Relaxed structures from a DFT study of rutile TiO2 with 2 Al for Ti and 1 O vacancy in 16 formula units; lowest arrangement found, (101) film clamped to the lattice of SnO2

They can include metastable forms, forms that only their symmetry keeps from distorting, and reference structures, such as a clean host or a free molecule. Many lattices were held, and may come from another functional. Learned potentials proposed many of the starting structures, and made any amorphous part.

A crystal, started in the rutile structure (2 Al, 31 O and 14 Ti atoms), relaxed in PBEsol while clamped as a (101) film:
47
Lattice="4.7496 4.8674 5.5157 4.8378 4.7986 -6.1213 -4.6564 4.6707 -5.5162" pbc="T T T"
O 1.076 8.584 -10.225
O 1.681 11.01 -8.856
Ti 2.401 7.099 -7.335
O 1.061 8.592 -7.285
O 3.429 8.065 -6.053
Ti 4.763 9.438 -6.018
O 3.348 12.715 -5.993
O 1.579 6.232 -5.947
Ti -0.186 9.167 -5.805
Ti -0.08 4.663 -5.715
O -1.441 7.888 -5.72
O 5.785 8.628 -4.739
O 3.884 10.451 -4.675
O 3.949 5.716 -4.629
O 1.05 8.623 -4.46
O 1.008 3.787 -4.432
O -0.862 5.629 -4.362
Ti 2.42 7.116 -4.421
O 6.319 11.101 -3.343
Ti 4.986 5.073 -3.125
O 3.4 8.105 -3.129
Ti 4.743 9.486 -3.114
O 3.338 3.336 -2.98
O 1.584 6.261 -3.036
O -1.318 8.051 -2.941
O -1.402 3.262 -2.831
Ti -0.074 4.623 -2.803
Ti 7.424 7.467 -2.137
O 5.794 8.617 -1.854
O 4.01 5.759 -1.675
O 3.91 10.459 -1.745
Al 2.302 2.377 -1.58
O 0.949 3.801 -1.51
O -0.872 5.674 -1.465
Ti 2.311 7.226 -1.515
O 1.012 8.636 -1.509
O 3.363 8.132 -0.205
O 1.449 1.483 -0.113
O 1.523 6.294 -0.135
Ti 0.126 0.213 0
O 3.882 5.687 1.105
Ti 7.326 7.462 1.178
Al 2.336 2.409 1.259
Ti 2.255 7.234 1.382
Ti 4.899 5.057 2.534
O 6.245 6.362 2.495
O 3.859 5.746 4.053

A crystal, started in the rutile structure (2 Al, 31 O and 14 Ti atoms), relaxed in r2SCAN+rVV10 while clamped as a (101) film:
47
Lattice="4.7129 4.8328 5.5547 4.8187 4.7787 -6.1196 -4.6228 4.6615 -5.5547" pbc="T T T"
O 1.081 8.561 -10.237
O 1.68 10.974 -8.889
Ti 2.439 7.034 -7.355
O 1.065 8.585 -7.29
O 1.554 6.207 -5.956
O 3.415 8.026 -6.049
Ti 4.756 9.401 -6.027
O 3.359 12.691 -6.005
Ti -0.066 4.676 -5.743
O -1.431 7.865 -5.748
O 5.755 8.59 -4.725
O 3.855 10.412 -4.668
O 3.907 5.692 -4.615
O 1.041 8.613 -4.467
O 1.005 3.779 -4.441
O -0.862 5.62 -4.375
Ti 2.446 7.038 -4.433
O 6.27 11.043 -3.324
Ti 4.98 5.022 -3.124
O 3.372 8.068 -3.119
Ti 4.716 9.448 -3.112
O 3.329 3.325 -2.974
O 1.557 6.221 -3.037
O -1.31 8.021 -2.968
O -1.39 3.251 -2.839
Ti -0.047 4.624 -2.821
Ti 7.389 7.437 -2.112
O 5.755 8.58 -1.829
O 3.962 5.747 -1.659
O 3.873 10.42 -1.728
Al 2.296 2.357 -1.572
O 0.948 3.788 -1.506
O -0.872 5.656 -1.469
Ti 2.331 7.157 -1.511
O 0.997 8.597 -1.506
Ti 4.442 4.484 -0.281
O 3.333 8.097 -0.189
O 1.434 1.471 -0.108
O 1.501 6.252 -0.127
Ti 0.133 0.171 -0.018
O 3.836 5.682 1.143
Ti 7.295 7.427 1.208
Al 2.318 2.388 1.267
Ti 2.272 7.169 1.398
Ti 4.89 5.001 2.54
O 6.203 6.331 2.541
O 3.8 5.715 4.103

A crystal, started in the rutile structure (2 Al, 31 O and 14 Ti atoms), relaxed in LDA while clamped as a (101) film:
47
Lattice="4.6708 4.8058 5.4704 4.8006 4.7556 -6.0795 -4.5836 4.6433 -5.4704" pbc="T T T"
O 1.096 8.521 -10.13
Ti 2.424 7.017 -7.286
O 1.069 8.533 -7.217
O 3.402 7.993 -6.002
Ti 4.742 9.369 -5.99
O 1.553 6.169 -5.91
O 3.354 12.632 -5.948
Ti -0.04 4.653 -5.683
O -1.409 7.826 -5.671
O 5.728 8.55 -4.696
O 3.893 5.665 -4.596
O 3.841 10.366 -4.648
O 1.018 3.767 -4.394
Ti 2.423 7.029 -4.394
O 1.042 8.557 -4.419
O -0.847 5.592 -4.331
O 6.267 6.282 -3.315
O 6.229 10.982 -3.33
Ti 4.938 4.998 -3.113
O 3.361 8.028 -3.105
Ti 4.706 9.412 -3.107
O 3.326 3.316 -2.955
O 1.547 6.185 -3.02
O -1.287 7.994 -2.922
O -1.373 3.239 -2.803
Ti -0.033 4.613 -2.793
Ti 7.348 7.398 -2.125
O 5.728 8.539 -1.832
O 3.935 5.715 -1.669
O 3.85 10.367 -1.739
Al 2.285 2.334 -1.567
O 0.945 3.769 -1.489
O -0.859 5.638 -1.457
Ti 2.316 7.126 -1.505
O 0.996 8.555 -1.494
Ti 4.414 4.459 -0.297
O 3.32 8.049 -0.201
O 1.418 1.457 -0.113
O 1.482 6.217 -0.142
Ti 0.117 0.168 -0.006
O 3.799 5.64 1.1
Al 2.3 2.372 1.248
Ti 7.244 7.381 1.162
Ti 2.255 7.138 1.372
Ti 4.833 4.973 2.506
O 6.156 6.294 2.461
O 3.769 5.684 4.021
